Relaxed surfaces of Cu2InGaO4 (P-3m1)

Miller indices refer to the conventional cell with roughly a = 3.1 Å, c = 11.6 Å. A slab's termination, or an adsorbate's site, needn't be the most stable one. Unless it was free, the lattice is the bulk crystal's, which may come from another functional.

A (10-10) slab (8 Cu, 4 Ga, 4 In and 16 O atoms), relaxed in r2SCAN+rVV10:
32
Lattice="3.1178 0 0 0 11.5395 0 0 0 24.2404" pbc="T T F"
O 0 10.357 6.921
Cu 0 8.553 7.296
O 0 6.714 7.475
In 1.559 11.337 7.842
Ga 1.559 6.001 8.325
O 0 1.098 8.694
Cu 0 2.933 8.998
O 0 4.784 9.097
O 1.559 10.455 9.808
Cu 1.559 8.625 9.995
O 1.559 6.776 10.071
In 0 0.082 10.683
Ga 0 5.724 10.846
O 1.559 1.119 11.695
Cu 1.559 2.946 11.735
O 1.559 4.784 11.696
O 0 6.756 12.545
Cu 0 8.593 12.506
O 0 10.42 12.545
Ga 1.559 5.815 13.394
In 1.559 11.458 13.558
Cu 0 2.915 14.246
O 0 4.763 14.17
O 0 1.084 14.432
O 1.559 6.756 15.144
Cu 1.559 8.607 15.242
O 1.559 10.441 15.547
Ga 0 5.539 15.915
In 0 0.202 16.399
O 1.559 4.826 16.765
Cu 1.559 2.987 16.945
O 1.559 1.182 17.32

A (11-20) slab (14 Cu, 7 Ga, 7 In and 28 O atoms), relaxed in r2SCAN+rVV10:
56
Lattice="5.4002 0 0 0 11.5395 0 0 0 23.6934" pbc="T T F"
O 4.353 1.168 6.932
O 1.048 10.372 6.932
In 2.7 0 6.971
Cu 4.205 2.975 7.33
Cu 1.195 8.565 7.33
O 4.263 4.832 7.405
O 1.137 6.707 7.405
Ga 2.7 5.77 7.67
In 0 0 8.462
O 1.792 1.115 8.568
O 3.608 10.425 8.568
Ga 0 5.77 8.791
Cu 1.803 2.915 8.855
Cu 3.597 8.625 8.855
O 1.742 4.739 8.967
O 3.659 6.8 8.967
In 2.7 0 10.208
O 4.53 1.101 10.185
O 0.87 10.438 10.185
Cu 4.501 2.941 10.265
Cu 0.899 8.599 10.265
O 4.495 4.789 10.356
Ga 2.7 5.77 10.422
O 0.905 6.75 10.356
In 0 0 11.847
O 1.829 1.107 11.847
Cu 1.816 2.935 11.847
O 1.8 4.777 11.847
Ga 0 5.77 11.847
O 3.6 6.762 11.847
Cu 3.584 8.604 11.847
O 3.572 10.432 11.847
O 4.495 4.789 13.338
Ga 2.7 5.77 13.272
O 0.905 6.75 13.338
Cu 4.501 2.941 13.429
Cu 0.899 8.599 13.429
In 2.7 0 13.485
O 4.53 1.101 13.508
O 0.87 10.438 13.508
O 1.742 4.739 14.727
O 3.659 6.8 14.727
Cu 1.803 2.915 14.839
Cu 3.597 8.625 14.839
Ga 0 5.77 14.903
O 1.792 1.115 15.125
O 3.608 10.425 15.125
In 0 0 15.231
Ga 2.7 5.77 16.023
O 4.263 4.832 16.288
O 1.137 6.707 16.288
Cu 4.205 2.975 16.363
Cu 1.195 8.565 16.363
In 2.7 0 16.722
O 4.353 1.168 16.761
O 1.048 10.372 16.761
